Relaxed structures: Fm-3m Na2S(111) on Pm-3m PbTiO3(100)

5 cells of Na2S(111) on 6 of PbTiO3(100), with [1-21] along [010]; the film is strained by +3.0% and −0.9% in the plane and −0.5% along its normal. The learned potential PET-MAD placed the film on the substrate, for up to three pairs of terminations. DFT then relaxed up to 6 Å on each side of the interface, with the rest of the substrate held and the rest of the film rigid, and the same atoms of each slab alone.

The interface (50 Na, 90 O, 30 Pb, 25 S and 30 Ti atoms), relaxed in r2SCAN+rVV10:
225
Lattice="-7.8592 0 0 -3.9296 -11.7887 0 0 0 50.4" pbc="T T F"
Pb -11.351 -11.741 7.113
Pb -7.421 -11.741 7.113
O -9.96 -9.831 7.099
O -6.03 -9.831 7.099
Pb -7.421 -7.812 7.113
Pb -3.491 -7.812 7.113
O -6.03 -5.901 7.099
O -2.101 -5.901 7.099
Pb -7.421 -3.882 7.113
Pb -3.491 -3.882 7.113
O -6.03 -1.972 7.099
O -2.101 -1.972 7.099
O -7.899 -9.855 9.02
O -3.969 -9.855 9.02
Ti -9.696 -9.802 8.973
Ti -5.766 -9.802 8.973
O -9.947 -7.867 8.982
O -6.017 -7.867 8.982
Ti -9.696 -5.873 8.973
O -7.899 -5.925 9.02
Ti -5.766 -5.873 8.973
O -3.969 -5.925 9.02
O -6.017 -3.938 8.982
O -2.087 -3.938 8.982
O -7.899 -1.996 9.02
O -3.969 -1.996 9.02
Ti -5.766 -1.943 8.973
Ti -1.837 -1.943 8.973
O -6.017 -0.008 8.982
O -2.087 -0.008 8.982
Pb -11.579 -11.757 11.028
Pb -7.649 -11.757 11.028
O -9.91 -9.838 10.995
O -5.981 -9.838 10.995
Pb -7.649 -7.827 11.028
Pb -3.72 -7.827 11.028
O -5.981 -5.909 10.995
O -2.051 -5.909 10.995
Pb -7.649 -3.897 11.028
Pb -3.72 -3.897 11.028
O -5.981 -1.979 10.995
O -2.051 -1.979 10.995
Ti -9.824 -9.824 12.956
O -7.859 -9.824 12.956
Ti -5.894 -9.824 12.956
O -3.93 -9.824 12.956
O -9.824 -7.859 12.956
O -5.894 -7.859 12.956
O -7.859 -5.894 12.956
Ti -5.894 -5.894 12.956
O -3.93 -5.894 12.956
Ti -1.965 -5.894 12.956
O -5.894 -3.93 12.956
O -1.965 -3.93 12.956
O -7.859 -1.965 12.956
Ti -5.894 -1.965 12.956
O -3.93 -1.965 12.956
Ti -1.965 -1.965 12.956
O -5.894 0 12.956
O -1.965 0 12.956
O -9.824 -9.824 14.921
O -5.894 -9.824 14.921
Pb -7.859 -7.859 14.921
Pb -3.93 -7.859 14.921
O -5.894 -5.894 14.921
O -1.965 -5.894 14.921
Pb -7.859 -3.93 14.921
Pb -3.93 -3.93 14.921
O -5.894 -1.965 14.921
O -1.965 -1.965 14.921
Pb -3.93 0 14.921
Pb 0 0 14.921
Ti -9.824 -9.824 16.886
O -7.859 -9.824 16.886
Ti -5.894 -9.824 16.886
O -3.93 -9.824 16.886
O -9.824 -7.859 16.886
O -5.894 -7.859 16.886
O -7.859 -5.894 16.886
Ti -5.894 -5.894 16.886
O -3.93 -5.894 16.886
Ti -1.965 -5.894 16.886
O -5.894 -3.93 16.886
O -1.965 -3.93 16.886
O -7.859 -1.965 16.886
Ti -5.894 -1.965 16.886
O -3.93 -1.965 16.886
Ti -1.965 -1.965 16.886
O -5.894 0 16.886
O -1.965 0 16.886
O -9.824 -9.824 18.85
O -5.894 -9.824 18.85
Pb -7.859 -7.859 18.85
Pb -3.93 -7.859 18.85
O -5.894 -5.894 18.85
O -1.965 -5.894 18.85
Pb -7.859 -3.93 18.85
Pb -3.93 -3.93 18.85
O -5.894 -1.965 18.85
O -1.965 -1.965 18.85
Pb -3.93 0 18.85
Pb 0 0 18.85
O -3.884 -9.856 20.816
Ti -9.894 -9.835 20.823
O -7.825 -9.803 20.793
Ti -5.982 -9.785 20.764
O -5.79 -7.88 20.785
O -7.826 -5.968 20.805
O -3.889 -5.922 20.797
Ti -5.969 -5.839 20.762
Ti -2.03 -5.824 20.803
O -5.867 -3.956 20.783
O -1.88 -3.957 20.811
O -7.818 -1.964 20.81
O -3.896 -2.021 20.801
Ti -5.952 -1.934 20.83
Ti -2.04 -1.886 20.83
O -5.817 -0.015 20.81
O -1.915 -0.003 20.793
O -9.794 -7.889 20.866
O -5.822 -9.825 22.746
Pb -3.993 -7.789 22.656
O -5.803 -5.948 22.739
Pb -8.135 -7.797 22.763
O -9.774 -5.942 22.83
Pb -8.062 -3.778 22.812
O -5.824 -2.01 22.792
O -1.875 -1.992 22.764
Pb -0.127 -0.035 22.837
O -9.759 -9.879 22.858
Pb -4.03 -3.718 22.867
Pb -8.097 -11.752 22.99
Ti -5.943 -9.735 24.543
Ti -5.939 -5.901 24.535
O -5.789 -11.767 24.656
O -5.796 -7.881 24.707
O -5.807 -4.013 24.729
O -7.822 -2.008 24.744
O -3.875 -1.979 24.736
O -9.792 -7.902 24.79
O -7.766 -5.934 24.803
Ti -2.072 -5.791 24.779
O -1.92 -3.93 24.751
O -5.844 -0.088 24.839
O -7.749 -9.883 24.883
O -3.927 -9.872 24.901
Ti -9.954 -9.763 24.857
O -3.896 -5.901 24.873
Ti -5.964 -1.993 24.873
Ti -2.013 -1.802 24.886
Na -7.873 -7.857 26.104
Na -7.845 -4.023 26.102
Na -3.832 -7.776 26.307
Na -3.781 -3.749 26.333
Na -7.678 -0.124 26.415
Na -4.221 -0.045 26.665
S -5.971 -2.345 27.326
S -2.003 -1.579 27.274
S -9.908 -9.826 27.403
S -1.953 -5.654 27.443
S -5.978 -7.619 27.935
Na -4.552 -9.73 28.64
Na -4.535 -5.552 28.641
Na -8.444 -3.327 28.648
Na -8.579 -7.751 28.738
Na -5.718 -2.726 30.192
Na -2.048 -0.774 30.205
Na -9.704 -10.331 30.253
Na -1.926 -5.429 30.489
Na -5.896 -7.716 30.611
S -4.534 -10.154 31.305
S -8.439 -3.058 31.304
S -8.521 -7.765 31.424
S -4.537 -5.329 31.35
S -4.497 -0.656 31.428
Na -7.176 -10.108 32.288
Na -3.246 -7.751 32.288
Na -7.176 -5.393 32.288
Na -3.246 -3.035 32.288
Na -7.176 -0.677 32.288
Na -4.529 -10.11 34.161
Na -8.458 -7.752 34.161
Na -4.529 -5.394 34.161
Na -8.458 -3.036 34.161
Na -4.529 -0.679 34.161
S -7.163 -10.108 35.084
S -3.233 -7.75 35.084
S -7.163 -5.393 35.084
S -3.233 -3.035 35.084
S -7.163 -0.677 35.084
Na -9.795 -10.108 36.007
Na -5.866 -7.751 36.007
Na -1.936 -5.393 36.007
Na -5.866 -3.035 36.007
Na -1.936 -0.677 36.007
Na -7.149 -10.11 37.88
Na -3.219 -7.752 37.88
Na -7.149 -5.394 37.88
Na -3.219 -3.036 37.88
Na -7.149 -0.679 37.88
S -9.782 -10.108 38.803
S -5.853 -7.75 38.803
S -1.923 -5.393 38.803
S -5.853 -3.035 38.803
S -1.923 -0.677 38.803
Na -4.563 -10.112 39.722
Na -8.492 -7.754 39.722
Na -4.563 -5.396 39.722
Na -8.492 -3.039 39.722
Na -4.563 -0.681 39.722
Na -9.754 -10.104 41.577
Na -5.825 -7.747 41.577
Na -1.895 -5.389 41.577
Na -5.825 -3.031 41.577
Na -1.895 -0.673 41.577
S -4.53 -10.109 42.545
S -8.459 -7.751 42.545
S -4.53 -5.394 42.545
S -8.459 -3.036 42.545
S -4.53 -0.678 42.545
Na -7.162 -10.109 43.377
Na -3.232 -7.751 43.377
Na -7.162 -5.393 43.377
Na -3.232 -3.036 43.377
Na -7.162 -0.678 43.377

The strained slab of Fm-3m Na2S(111) alone (50 Na and 25 S atoms), relaxed in r2SCAN+rVV10:
75
Lattice="-7.8592 0 0 -3.9296 -11.7887 0 0 0 30.24" pbc="T T F"
Na -7.168 -10.096 6.844
Na -3.237 -7.737 6.839
Na -7.17 -5.381 6.842
Na -3.236 -3.027 6.849
Na -7.168 -0.669 6.84
S -9.795 -10.095 7.669
S -5.864 -7.736 7.673
S -1.936 -5.381 7.673
S -5.865 -3.024 7.67
S -1.936 -0.665 7.67
Na -4.566 -10.096 8.629
Na -8.496 -7.738 8.629
Na -4.573 -5.387 8.629
Na -8.496 -3.024 8.634
Na -4.566 -0.667 8.625
Na -9.773 -10.095 10.476
Na -5.843 -7.74 10.483
Na -1.915 -5.382 10.481
Na -5.842 -3.024 10.48
Na -1.915 -0.663 10.481
S -4.545 -10.096 11.405
S -8.475 -7.741 11.405
S -4.546 -5.38 11.404
S -8.474 -3.023 11.405
S -4.545 -0.666 11.405
Na -7.182 -10.096 12.312
Na -3.252 -7.739 12.312
Na -7.182 -5.381 12.312
Na -3.252 -3.023 12.312
Na -7.182 -0.665 12.312
Na -4.535 -10.098 14.185
Na -8.465 -7.74 14.185
Na -4.535 -5.382 14.185
Na -8.465 -3.024 14.185
Na -4.535 -0.667 14.185
S -7.169 -10.096 15.108
S -3.239 -7.738 15.108
S -7.169 -5.381 15.108
S -3.239 -3.023 15.108
S -7.169 -0.665 15.108
Na -9.802 -10.096 16.031
Na -5.872 -7.739 16.031
Na -1.943 -5.381 16.031
Na -5.872 -3.023 16.031
Na -1.942 -0.665 16.031
Na -7.155 -10.098 17.904
Na -3.225 -7.74 17.904
Na -7.155 -5.382 17.904
Na -3.225 -3.024 17.904
Na -7.155 -0.667 17.904
S -9.789 -10.096 18.827
S -5.859 -7.738 18.827
S -1.93 -5.381 18.827
S -5.859 -3.023 18.827
S -1.93 -0.665 18.827
Na -4.569 -10.1 19.746
Na -8.499 -7.742 19.746
Na -4.569 -5.384 19.746
Na -8.499 -3.027 19.746
Na -4.569 -0.669 19.746
Na -9.76 -10.092 21.601
Na -5.831 -7.735 21.601
Na -1.901 -5.377 21.601
Na -5.831 -3.019 21.601
Na -1.901 -0.661 21.601
S -4.536 -10.097 22.569
S -8.466 -7.739 22.569
S -4.536 -5.382 22.569
S -8.466 -3.024 22.569
S -4.536 -0.666 22.569
Na -7.168 -10.097 23.401
Na -3.239 -7.739 23.401
Na -7.168 -5.381 23.401
Na -3.239 -3.024 23.401
Na -7.168 -0.666 23.401

The interface (50 Na, 90 O, 30 Pb, 25 S and 30 Ti atoms), relaxed in r2SCAN+rVV10:
225
Lattice="-7.8592 0 0 -3.9296 -11.7887 0 0 0 50.4" pbc="T T F"
O -9.761 -11.738 6.928
O -5.832 -11.738 6.928
O -7.802 -9.767 6.924
O -3.872 -9.767 6.924
O -9.761 -7.809 6.928
O -5.832 -7.809 6.928
O -7.802 -5.837 6.924
O -3.872 -5.837 6.924
O -5.832 -3.879 6.928
O -1.902 -3.879 6.928
O -7.802 -1.908 6.924
O -3.872 -1.908 6.924
Ti -9.903 -9.894 7.068
Ti -5.974 -9.894 7.068
Ti -5.974 -5.964 7.068
Ti -2.044 -5.964 7.068
Ti -5.974 -2.035 7.068
Ti -2.044 -2.035 7.068
Pb -7.982 -7.96 8.76
Pb -4.052 -7.96 8.76
Pb -7.982 -4.031 8.76
Pb -4.052 -4.031 8.76
Pb -4.052 -0.101 8.76
Pb -0.122 -0.101 8.76
O -9.771 -9.777 8.893
O -5.841 -9.777 8.893
O -9.771 -5.848 8.893
O -5.841 -5.848 8.893
O -5.841 -1.918 8.893
O -1.912 -1.918 8.893
O -9.768 -11.753 10.893
O -5.838 -11.753 10.893
Ti -9.894 -9.886 10.913
Ti -5.965 -9.886 10.913
O -7.817 -9.777 10.891
O -3.887 -9.777 10.891
O -9.768 -7.824 10.893
O -5.838 -7.824 10.893
Ti -5.965 -5.956 10.913
Ti -2.035 -5.956 10.913
O -7.817 -5.847 10.891
O -3.887 -5.847 10.891
O -5.838 -3.894 10.893
O -1.908 -3.894 10.893
Ti -5.965 -2.026 10.913
Ti -2.035 -2.026 10.913
O -7.817 -1.918 10.891
O -3.887 -1.918 10.891
O -9.824 -9.824 12.834
O -5.894 -9.824 12.834
Pb -7.859 -7.859 12.834
Pb -3.93 -7.859 12.834
O -5.894 -5.894 12.834
O -1.965 -5.894 12.834
Pb -7.859 -3.93 12.834
Pb -3.93 -3.93 12.834
O -5.894 -1.965 12.834
O -1.965 -1.965 12.834
Pb -3.93 0 12.834
Pb 0 0 12.834
Ti -9.824 -9.824 14.798
O -7.859 -9.824 14.798
Ti -5.894 -9.824 14.798
O -3.93 -9.824 14.798
O -9.824 -7.859 14.798
O -5.894 -7.859 14.798
O -7.859 -5.894 14.798
Ti -5.894 -5.894 14.798
O -3.93 -5.894 14.798
Ti -1.965 -5.894 14.798
O -5.894 -3.93 14.798
O -1.965 -3.93 14.798
O -7.859 -1.965 14.798
Ti -5.894 -1.965 14.798
O -3.93 -1.965 14.798
Ti -1.965 -1.965 14.798
O -5.894 0 14.798
O -1.965 0 14.798
O -9.824 -9.824 16.763
O -5.894 -9.824 16.763
Pb -7.859 -7.859 16.763
Pb -3.93 -7.859 16.763
O -5.894 -5.894 16.763
O -1.965 -5.894 16.763
Pb -7.859 -3.93 16.763
Pb -3.93 -3.93 16.763
O -5.894 -1.965 16.763
O -1.965 -1.965 16.763
Pb -3.93 0 16.763
Pb 0 0 16.763
Ti -9.824 -9.824 18.728
O -7.859 -9.824 18.728
Ti -5.894 -9.824 18.728
O -3.93 -9.824 18.728
O -9.824 -7.859 18.728
O -5.894 -7.859 18.728
O -7.859 -5.894 18.728
Ti -5.894 -5.894 18.728
O -3.93 -5.894 18.728
Ti -1.965 -5.894 18.728
O -5.894 -3.93 18.728
O -1.965 -3.93 18.728
O -7.859 -1.965 18.728
Ti -5.894 -1.965 18.728
O -3.93 -1.965 18.728
Ti -1.965 -1.965 18.728
O -5.894 0 18.728
O -1.965 0 18.728
Pb -4.037 -11.687 20.646
Pb -7.938 -11.65 20.642
Pb -4.002 -3.854 20.624
Pb -7.965 -3.84 20.628
O -5.863 -9.898 20.696
O -9.767 -9.843 20.695
Pb -4.021 -7.781 20.662
Pb -7.972 -7.728 20.681
O -9.776 -5.946 20.685
O -5.853 -5.929 20.718
O -5.89 -2.032 20.704
O -1.891 -1.995 20.684
O -3.881 -10.14 22.62
O -5.568 -7.919 22.625
O -1.595 -3.95 22.561
O -3.922 -2.284 22.555
O -5.611 -0.029 22.618
Ti -5.999 -9.759 22.709
Ti -9.882 -9.687 22.703
O -7.842 -9.675 22.726
O -10.027 -7.858 22.72
O -7.81 -6.217 22.669
Ti -5.966 -5.838 22.693
Ti -2.074 -5.802 22.726
O -3.916 -5.665 22.716
Ti -2.093 -1.909 22.704
Ti -5.903 -1.849 22.666
O -2.115 -0.044 22.741
O -6.121 -3.977 22.805
O -7.811 -1.781 22.833
Pb -3.998 -11.617 24.427
Pb -8.02 -3.669 24.414
Pb -8.138 -11.555 24.636
O -9.893 -10.025 24.591
O -5.683 -9.82 24.599
Pb -4.288 -7.88 24.638
O -9.618 -5.711 24.565
Pb -4.112 -3.669 24.631
O -2.111 -2.279 24.551
O -5.61 -1.849 24.606
O -5.959 -6.183 24.651
Pb -8.011 -7.318 24.793
Na -9.846 -9.001 26.698
Na -5.824 -10.736 26.83
Na -5.752 -6.053 26.938
Na -1.84 -3.861 26.937
Na -5.866 -1.608 26.871
S -8.407 -11.021 27.787
S -4.479 -8.527 27.787
S -8.347 -6.247 27.752
S -4.432 -3.834 27.816
S -0.542 -1.486 27.824
Na -7.15 -8.573 28.698
Na -3.099 -6.273 28.673
Na -3.142 -1.49 28.7
Na -11.066 -10.989 28.756
Na -7.103 -3.834 28.752
Na -8.366 -10.96 30.594
Na -4.442 -8.571 30.584
Na -8.348 -6.234 30.581
Na -4.417 -3.873 30.599
Na -0.514 -1.514 30.605
S -10.998 -10.937 31.523
S -7.071 -8.594 31.503
S -3.127 -6.23 31.498
S -7.062 -3.879 31.52
S -3.14 -1.515 31.522
Na -5.77 -10.946 32.438
Na -9.699 -8.589 32.438
Na -5.77 -6.231 32.438
Na -1.84 -3.873 32.438
Na -5.77 -1.515 32.438
Na -10.982 -10.948 34.311
Na -7.053 -8.59 34.311
Na -3.123 -6.232 34.311
Na -7.053 -3.874 34.311
Na -3.123 -1.517 34.311
S -5.757 -10.946 35.234
S -9.686 -8.588 35.234
S -5.757 -6.231 35.234
S -1.827 -3.873 35.234
S -5.757 -1.515 35.234
Na -8.389 -10.946 36.157
Na -4.46 -8.589 36.157
Na -8.389 -6.231 36.157
Na -4.46 -3.873 36.157
Na -0.53 -1.515 36.157
Na -5.743 -10.948 38.03
Na -9.672 -8.59 38.03
Na -5.743 -6.232 38.03
Na -1.813 -3.874 38.03
Na -5.743 -1.517 38.03
S -8.377 -10.946 38.953
S -4.447 -8.588 38.953
S -8.377 -6.231 38.953
S -4.447 -3.873 38.953
S -0.517 -1.515 38.953
Na -11.016 -10.95 39.872
Na -7.087 -8.592 39.872
Na -3.157 -6.234 39.872
Na -7.086 -3.877 39.872
Na -3.157 -1.519 39.872
Na -8.348 -10.942 41.727
Na -4.419 -8.584 41.727
Na -8.348 -6.227 41.727
Na -4.419 -3.869 41.727
Na -8.348 -1.511 41.727
S -10.983 -10.947 42.695
S -7.053 -8.589 42.695
S -3.124 -6.232 42.695
S -7.053 -3.874 42.695
S -3.124 -1.516 42.695
Na -5.756 -10.947 43.527
Na -9.685 -8.589 43.527
Na -5.756 -6.231 43.527
Na -1.826 -3.874 43.527
Na -5.756 -1.516 43.527
